Relaxed structures: amorphous Ti40Zn27Ge18Ta15 oxide

A learned potential made each cell by melting and quenching, and DFT then relaxed it at 0 K.

A cell of the glass, with its volume free (Ge6O65Ta6Ti14Zn10), relaxed in r2SCAN+rVV10:
101
Lattice="10.7164 0 0 0 10.7164 0 0 0 10.7164" pbc="T T T"
O 7.609 6.22 0.142
Zn 5.422 10.249 0.18
O 9.561 4.419 0.259
O 8.389 10 0.325
O 4.396 6.337 0.491
O 6.129 8.406 0.517
O 3.455 2.278 0.714
Zn 4.423 4.048 0.652
O 0.874 9.921 0.935
O 2.689 8.155 0.996
O 6.465 1.234 1.11
Ti 9.755 2.875 1.058
O 0.78 2.457 1.399
Ti 2.169 6.228 1.354
O 6.093 3.984 1.591
Ti 4.59 7.929 1.664
O 8.995 7.97 1.712
O 2.787 4.511 1.758
Zn 6.813 5.747 1.8
O 0.492 6.18 2.004
O 4.568 9.677 2
Ti 2.277 2.746 2.24
Zn 8.596 9.806 2.327
O 8.582 2.832 2.441
Ti 6.587 2.507 2.527
Ge 9.744 6.801 2.742
Ge 0.961 10.363 2.652
O 10.053 0.291 2.845
O 3.394 6.869 2.86
O 5.956 7.198 2.949
O 2.282 0.823 3.004
O 8.405 5.595 2.994
Zn 4.194 0.287 3.307
O 4.957 2.134 3.39
O 1.262 8.962 3.624
O 7.41 1.156 3.883
Zn 9.318 1.793 3.938
O 1.575 3.357 3.859
O 7.622 9.272 3.959
O 6.74 3.814 4.258
O 9.981 7.206 4.408
Ge 3.336 6.281 4.502
O 4.098 4.716 4.623
Ta 6.236 8.101 4.607
O 5.232 9.843 4.573
Ge 7.961 5.052 4.663
O 1.681 6.34 4.938
Ti 5.05 3.295 5.089
Ti 0.692 8.224 5.243
Ta 6.911 0.086 5.337
O 10.567 1.7 5.324
Ti 1.528 2.507 5.41
O 9.317 4.376 5.44
O 7.146 6.471 5.432
O 4.444 7.393 5.395
O 3.44 2.204 5.486
Zn 0.155 5.424 5.787
O 10.589 9.686 5.912
O 5.591 1.192 6.158
O 2.253 8.575 6.233
O 8.417 0.53 6.414
O 6.841 8.973 6.362
O 1.317 3.865 6.634
O 1.789 0.862 6.766
O 5.64 3.735 6.754
O 0.02 7.096 6.905
Ta 10.368 0.502 7.005
Ta 3.754 0.891 6.952
Ti 3.641 8.08 7.155
O 4.197 9.855 7.333
Zn 6.925 6.906 7.447
O 2.492 6.51 7.852
O 5.025 6.692 7.885
O 10.329 2.169 8.021
Zn 7.748 9.761 8.033
Ge 0.666 3.509 8.282
O 7.591 5.211 8.308
Ti 6.218 3.989 8.444
O 3.912 1.86 8.503
Ti 0.64 6.896 8.55
O 9.607 10.31 8.476
O 10.536 5.007 8.561
O 7.573 8.051 8.877
O 1.096 8.641 9.027
O 6.55 0.041 9.238
Ta 3.802 6.257 9.33
O 3.669 8.248 9.311
O 7.013 2.714 9.383
O 4.718 4.493 9.445
O 1.881 3.223 9.479
O 1.442 0.487 9.582
Ti 8.92 5.543 9.695
O 9.815 7.087 9.764
Ge 2.751 1.669 9.905
O 1.982 6.071 10.213
Ti 7.466 1.137 10.283
Ta 2.291 9.375 10.268
Zn 10.25 10.621 10.314
O 3.673 10.711 10.291
O 9.286 1.65 10.559
Ti 7.857 8.129 10.651

A cell of the glass, with its volume free (Ge7O63Ta4Ti15Zn9), relaxed in r2SCAN+rVV10:
98
Lattice="10.5033 0 0 0 10.5033 0 0 0 10.5033" pbc="T T T"
Ti 5.659 0.805 0.017
Zn 9.983 8.522 0.009
Ti 5.186 3.599 0.11
O 0.878 9.967 0.171
O 6.689 2.698 0.484
O 9.165 4.481 0.495
O 6.977 5.823 0.842
O 2.476 8.101 0.839
Zn 4.664 8.454 0.912
O 4.341 1.968 1.077
O 9.491 1.8 1.44
O 4.717 4.698 1.419
O 9.59 7.082 1.35
O 8.975 9.657 1.362
Zn 2.803 4.644 1.527
O 6.394 0.29 1.693
O 0.886 4.011 1.835
Ti 8.604 5.6 1.795
Ti 1.755 9.598 1.77
O 1.725 1.178 2.099
O 3.452 10.089 2.192
Ti 8.064 0.543 2.257
Ge 0.431 2.377 2.287
Zn 5.797 5.952 2.574
O 5.027 7.79 2.649
Ta 3.7 1.44 2.822
Ti 9.04 8.4 2.792
O 2.34 5.974 2.905
O 7.723 7.064 3.022
O 0.537 8.956 3.015
O 2.999 3.289 3.143
O 7.283 4.763 3.436
O 9.757 5.358 3.501
O 8.001 1.913 3.606
Zn 5.989 9.223 3.583
O 7.886 9.723 3.583
Ti 1.093 5.033 3.763
O 5.241 2.849 3.949
Zn 3.481 7.369 3.853
O 0.435 2.729 4.04
O 4.86 0.318 4.059
O 4.628 5.715 4.401
Ti 7.047 3.04 4.503
O 9.452 7.795 4.535
O 2.659 1.206 4.675
Ta 3.922 4.07 4.728
Ta 8.316 6.058 4.758
O 2.58 8.941 4.769
O 1.198 6.695 4.901
Ti 0.722 8.342 4.948
O 2.087 4.428 5.299
Ge 3.723 10.209 5.322
O 4.934 8.696 5.423
Ge 1.075 1.854 5.525
O 0.347 0.197 5.598
O 7.878 4.35 5.746
O 7.129 7.195 5.663
O 6.69 2.143 6.147
O 10.193 2.832 6.384
O 9.559 5.908 6.359
O 4.462 3.792 6.572
Ge 5.896 7.924 6.651
O 0.001 8.435 6.784
O 3.852 0.391 6.923
O 2.105 2.469 6.95
O 8.397 0.305 7.054
Ge 9.977 10.131 7.1
Ti 9.187 4.01 7.151
Zn 1.629 4.432 7.268
Ti 7.164 1.541 7.719
O 5.511 6.571 7.668
O 6.386 9.254 7.662
O 2.855 5.903 7.929
Ti 3.644 1.893 7.985
Ti 4.46 4.954 8.017
Ti 9.76 6.92 7.977
O 0.438 0.466 8.277
O 0.003 4.827 8.286
O 8.253 2.909 8.399
O 2.468 8.771 8.619
O 5.472 1.732 8.696
O 8.168 6.365 8.685
O 9.105 8.821 8.726
O 3.738 3.602 9.131
Ge 7.437 9.289 9.068
O 5.937 4.665 9.2
Ge 1.759 10.262 9.159
O 0.49 7.123 9.347
O 2.81 1.123 9.38
O 7.415 0.446 9.611
Ta 2.654 7.088 9.647
Ti 6.579 6.415 9.683
O 4.504 6.869 9.997
O 4.78 9.884 10.195
Zn 0.28 5.089 10.27
O 6.855 8.179 10.269
Zn 8.505 2.775 10.401
O 2.102 5.462 10.457

A cell of the glass, with its volume free (Ge6O65Ta6Ti14Zn10), relaxed in r2SCAN+rVV10:
101
Lattice="10.7764 0 0 0 10.7764 0 0 0 10.7764" pbc="T T T"
Zn 3.724 5.67 0.109
O 9.466 7.686 0.187
O 10.089 2.207 0.287
O 2.958 7.535 0.269
Ti 3.998 1.529 0.484
O 8.139 10.279 0.554
O 2.137 1.104 0.719
Ti 9.844 9.348 0.781
O 9.599 4.831 0.902
O 0.955 9.21 0.952
Ta 6.465 9.8 1.102
O 5.177 0.418 1.304
Ta 8.554 3.086 1.266
O 1.398 3.709 1.359
Ti 0.775 1.876 1.596
O 3.994 2.972 1.591
O 4.875 5.803 1.679
Ti 6.634 5.934 1.675
O 1.076 6.413 1.71
Ge 1.922 7.955 1.722
O 6.605 8.018 1.855
O 8.028 1.583 2.323
O 7.364 4.258 2.26
Ti 0.199 5.011 2.398
O 10.665 0.55 2.696
O 3.46 8.229 2.736
O 10.154 3.08 2.751
O 9.353 8.921 2.761
O 2.009 1.979 3.149
Ti 3.043 3.634 3.083
O 6.818 10.128 3.197
O 7.234 6.391 3.427
O 1.186 8.501 3.404
Zn 4.401 6.678 3.51
O 1.58 4.667 3.745
O 9.806 5.559 3.72
Ta 7.106 8.243 3.881
Ti 10.535 9.704 3.892
Ta 7.239 1.165 4.049
O 4.306 4.852 4.057
Ti 10.093 1.816 4.157
O 5.847 2.342 4.196
Zn 8.105 4.634 4.179
Ti 2.809 9.207 4.275
O 3.921 0.065 4.554
O 9.229 0.227 4.738
O 8.496 2.59 4.728
O 5.454 8.033 4.705
O 1.445 10.558 4.667
Ge 2.42 1.294 4.797
O 3.406 2.827 4.813
Zn 9.934 6.942 5.041
O 8.212 7.928 5.346
O 0.659 2.201 5.396
Zn 0.951 4.317 5.522
O 6.773 4.607 5.541
Ta 5.157 3.802 5.55
O 3.066 8.12 5.6
O 10.674 8.698 5.603
O 6.74 0.324 5.726
Ti 4.829 0.623 6.205
O 10.443 5.572 6.359
O 2.805 1.091 6.593
O 5.29 2.274 6.846
Ti 4.592 8.193 6.78
Zn 8.299 0.627 6.902
O 4.318 4.832 6.968
O 1.72 3.569 7.199
O 4.992 9.928 7.172
Zn 7.856 8.025 7.314
Ge 10.566 9.218 7.304
O 6.09 7.236 7.381
Ta 1.051 1.611 7.498
O 9.939 1.605 7.583
O 2.062 6.146 7.574
O 8.879 9.636 7.589
O 0.993 10.394 7.746
Ge 0.351 6.15 7.869
Ge 2.905 4.666 7.958
O 3.56 8.065 8.191
O 0.025 7.805 8.311
O 6.485 4.152 8.51
O 7.478 1.247 8.598
O 8.332 6.531 8.591
Ti 6.45 5.933 8.835
Ge 6.419 2.52 9.132
O 1.382 2.019 9.235
O 10.677 5.214 9.314
Zn 9.246 1.1 9.514
O 4.995 6.456 9.649
O 4.836 2.063 9.729
O 2.88 4.423 9.689
Ti 4.012 8.557 9.873
O 3.346 10.186 10.015
Zn 1.478 10.507 10.038
O 10.327 10.405 10.122
Zn 1.036 3.757 10.173
Ti 9.153 6.112 10.229
O 5.762 9.059 10.323
O 7.395 2.84 10.632
O 7.32 5.812 10.716

A cell of the glass, with its volume free (Ge6O65Ta6Ti14Zn10), relaxed in r2SCAN+rVV10:
101
Lattice="10.7266 0 0 0 10.7266 0 0 0 10.7266" pbc="T T T"
Ti 9.418 7.522 0.104
O 0.786 4.295 0.276
O 0.401 7.132 0.535
O 2.849 6.053 0.628
Ti 9.829 0.224 0.65
O 9.078 3.978 0.764
Ge 4.593 6.152 0.788
O 5.267 9.714 0.801
Zn 7.246 9.794 1.015
O 0.19 1.748 1.165
O 3.061 2.657 1.179
O 5.147 4.563 1.231
O 8.641 6.912 1.556
O 8.395 0.507 1.731
O 10.673 9.621 1.794
Ta 10.44 3.447 1.945
Zn 1.448 6.354 1.987
O 5.261 7.256 1.986
O 2.861 8.445 2.158
Ge 4.539 8.873 2.222
O 2.421 0.174 2.469
O 6.359 2.632 2.451
Ti 2.751 1.908 2.75
O 7.47 8.797 2.773
O 0.322 5.083 2.955
O 7.068 5.459 3.019
Ta 1.27 9.395 3.013
Ta 5.732 4.193 3.097
Ge 7.831 7.044 3.132
Zn 7.835 1.66 3.189
O 9.386 2.803 3.343
O 1.239 2.74 3.376
O 1.007 7.501 3.628
O 5.176 9.78 3.571
O 3.933 4.853 3.736
O 4.185 1.881 3.926
O 9.197 6.744 4.269
Ti 6.983 9.551 4.421
O 0.661 10.256 4.513
O 6.825 0.669 4.569
Ti 0.223 6.069 4.586
O 6.991 7.533 4.836
Ti 4.838 0.618 5.029
Ti 0.187 2.61 4.97
O 6.234 3.839 4.976
O 3.953 7.425 4.966
Ge 3.496 5.747 5.187
O 8.683 9.414 5.387
O 10.4 4.266 5.509
O 3.511 10.253 5.501
O 9.532 1.555 5.674
O 1.799 5.846 5.686
Zn 1.685 0.037 6.044
O 1.557 2.073 5.982
O 5.905 9.628 6.092
Ta 8.411 7.221 6.182
O 10.377 7.037 6.364
Ge 9.36 10.707 6.384
Ti 4.085 8.504 6.495
O 4.64 1.906 6.644
O 4.071 4.747 6.567
O 8.069 5.518 6.613
Ta 5.696 3.506 6.675
Zn 9.025 3.865 6.837
O 2.325 8.321 7.074
O 7.295 2.657 7.246
O 0.03 10.217 7.262
O 4.856 7.131 7.366
O 8.025 0.236 7.54
Zn 2.79 2.103 7.542
Ti 1.146 6.922 7.571
O 7.69 8.175 7.705
Ti 6.653 9.663 7.829
O 2.477 0.223 7.905
O 6.032 4.82 8.075
O 4.853 9.466 8.255
Ge 4.5 5.768 8.438
O 0.492 5.276 8.613
O 9.104 3.419 8.739
O 2.707 6.247 8.672
Ti 1.314 9.854 8.69
O 0.49 8.018 8.842
Ta 7.618 1.75 9.022
O 1.77 2.863 8.987
O 6.436 0.237 9.397
O 3.899 4.259 9.374
Ti 2.006 4.539 9.589
Zn 7.024 4.991 9.755
O 8.714 6.046 9.751
Ti 9.874 4.59 9.855
Ti 4.384 10.27 9.864
O 3.892 1.231 9.965
O 9.066 1.171 9.95
O 6.599 2.985 10.029
O 5.405 6.438 9.972
O 2.861 9.244 9.967
O 0.708 0.043 10.078
Zn 2.043 7.588 10.305
Zn 1.88 1.597 10.541
O 8.8 9.235 10.634
Zn 4.7 2.926 10.685

A cell of the glass, with its volume free (Ge7O63Ta4Ti15Zn9), relaxed in r2SCAN+rVV10:
98
Lattice="10.5586 0 0 0 10.5586 0 0 0 10.5586" pbc="T T T"
O 5.179 3.845 -0.001
O 2.159 4.403 0.035
Zn 4.526 8.611 0.469
Ti 8.145 0.988 0.576
Ge 9.059 8.382 0.613
O 3.484 2.222 0.661
O 0.232 8.138 0.901
Ta 2.418 0.594 1.287
O 10.09 4.395 1.264
Ti 3.37 4.09 1.411
Ti 6.582 4.085 1.41
O 0.966 2.042 1.501
O 4.134 10.363 1.53
O 4.12 5.839 1.58
O 7.672 2.718 1.907
O 5.894 8.344 1.886
O 8.765 0.397 2.217
O 8.541 8.122 2.241
O 5.044 3.396 2.421
O 7.604 5.197 2.474
O 1.424 10.269 2.642
Ti 9.185 4.191 2.73
O 2.221 4.34 2.754
O 6.168 0.82 3.113
O 2.827 1.772 3.089
Ge 4.033 6.66 3.141
Zn 7.129 7.087 3.089
O 3.665 8.389 3.103
Ti 5.285 9.52 3.095
Ti 4.615 1.878 3.434
O 9.701 2.51 3.436
Ti 0.898 1.692 3.533
Zn 9.364 9.401 3.516
Ti 7.944 1.468 3.662
Zn 1.772 8.692 3.836
O 10.238 5.205 3.952
O 5.497 6.244 3.966
O 2.538 6.5 4.146
O 4.084 0.039 4.412
Ti 1.563 4.681 4.412
O 10.515 8.087 4.429
O 6.309 8.964 4.538
O 0.387 0.382 4.743
O 8.256 0.025 4.757
O 1.323 2.953 4.842
O 8.094 6.62 4.849
O 4.916 2.714 4.95
O 7.668 2.619 5.123
Ge 9.854 6.611 5.183
Zn 6.511 5.887 5.644
O 3.222 4.816 5.678
O 2.543 8.618 5.837
O 0.921 5.82 5.914
Ti 7.061 9.711 6.082
Ti 3.596 10.244 6.063
Ta 2.907 6.768 6.247
Ti 10.552 0.378 6.51
Ta 4.222 3.409 6.55
O 3.66 1.467 6.661
O 5.696 4.57 6.737
O 4.711 7.071 6.663
Ge 7.977 2.284 6.848
O 5.157 9.753 6.789
O 9.718 1.904 6.93
O 9.371 9.642 6.901
O 9.538 6.765 6.999
O 7.055 0.782 7.174
O 1.682 0.222 7.291
O 7.309 8.422 7.353
O 2.493 3.343 7.651
Zn 1.073 4.755 7.652
O 2.351 6.297 7.957
Ti 9.252 8.149 8.033
O 7.711 3.472 8.064
O 7.156 6.053 8.135
Ge 2.498 1.569 8.16
Ti 5.813 7.34 8.221
O 5.048 2.955 8.359
Zn 5.797 10.502 8.622
O 0.429 8.395 8.674
Ti 6.213 4.502 8.828
O 3.874 0.819 9.133
O 10.417 4.445 9.072
O 4.926 5.962 9.124
Zn 8.795 5.423 9.254
O 1.282 1.963 9.381
O 5.541 8.719 9.394
Zn 3.094 5.923 9.756
O 8.7 7.364 9.766
Ge 4.817 2.13 10.007
Ge 1.33 8.525 10.147
O 6.325 1.18 10.264
O 9.306 2.114 10.379
O 7.39 4.664 10.373
O 2.856 7.731 10.425
O 8.586 9.913 10.383
O 1.749 10.201 10.384
Ta 0.361 3.177 10.47

A cell of the glass, with its volume free (Ge6O65Ta6Ti14Zn10), relaxed in r2SCAN+rVV10:
101
Lattice="10.6596 0 0 0 10.6596 0 0 0 10.6596" pbc="T T T"
O 0.681 2.604 0.067
O 8.539 8.154 0.189
O 2.034 5.278 0.318
O 1.607 8.257 0.404
O 7.229 5.902 0.512
Ti 5.817 6.968 0.648
Ta 0.095 1.012 0.685
O 4.288 3.487 0.655
O 2.12 0.541 0.816
Ti 10.257 8.561 0.793
O 6.457 10.501 0.887
O 4.164 9.442 1.146
Zn 6.074 1.85 1.155
O 4.363 6.127 1.234
O 9.018 10.471 1.419
Ti 3.3 4.69 1.606
Ti 2.412 9.136 1.853
O 10.446 7.135 2.038
Ge 3.033 1.382 2.125
O 6.244 7.953 2.171
O 0.515 9.679 2.185
O 2.378 2.96 2.442
Ti 5.62 9.67 2.433
O 4.738 1.19 2.454
O 7.546 2.273 2.468
O 10.493 1.468 2.623
Ti 8.433 0.74 2.888
O 2.35 7.742 2.874
O 2.295 5.366 3.222
O 2.405 0.157 3.319
O 4.642 4.416 3.334
O 7.525 5.139 3.435
Zn 0.742 3.123 3.52
Ta 0.732 6.656 3.538
O 6.922 10.573 3.478
Zn 6.462 3.498 3.553
Zn 6.397 6.633 3.643
O 10.562 4.822 3.651
O 4.602 9.54 3.984
Ta 0.572 10.575 4.065
O 9.356 10.328 4.274
O 0.833 8.563 4.493
Ti 8.893 5.116 4.643
O 4.604 6.858 4.619
O 9.675 6.875 4.626
Zn 5.395 0.626 4.652
Ta 3.612 5.218 4.696
O 6.876 8.101 4.831
O 0.741 1.699 4.961
O 5.685 2.447 5.042
O 8.819 3.201 5.007
Zn 8.761 8.505 5.179
Ti 5.233 8.504 5.456
O 2.927 3.654 5.58
O 1.842 6.282 5.557
O 7.576 5.467 6.022
Ge 1.646 8.483 6.101
O 1.109 10.26 6.061
Ti 4.578 2.991 6.345
O 4.985 4.827 6.301
O 5.893 10.187 6.257
O 10.095 4.869 6.442
O 3.345 8.59 6.374
O 3.419 1.349 6.546
Ti 1.58 1.336 6.682
Ta 9.324 2.909 6.794
O 8.607 1.191 6.895
Ge 0.676 5.962 6.936
O 8.463 9.088 6.961
O 0.4 7.713 7.118
O 5.639 7.443 7.157
Ti 7.441 10.417 7.249
O 0.427 2.615 7.508
Ta 6.523 5.836 7.486
O 5.343 2.309 7.915
O 8.189 3.574 8.158
Zn 4.159 7.998 8.25
O 1.863 0.624 8.395
Ti 3.733 1.144 8.511
O 1.271 5.344 8.482
O 7.935 6.422 8.59
O 2.403 7.669 8.848
O 3.928 9.923 8.832
O 3.19 2.965 8.886
O 5.465 4.987 8.914
O 6.835 10.287 9
Zn 1.388 3.549 9.28
Zn 1.786 9.54 9.342
Ti 4.987 3.375 9.59
Ge 8.397 3.233 9.928
Ge 1.512 6.587 9.922
O 5.465 8.065 9.895
O 10.432 7.028 10.046
O 4.738 1.204 10.103
Ti 5.28 9.976 10.15
Ge 8.684 6.353 10.195
O 10.654 10.067 10.182
O 9.046 1.625 10.275
O 6.724 3.035 10.408
O 9.348 4.639 10.368
Zn 8.169 10.235 10.351
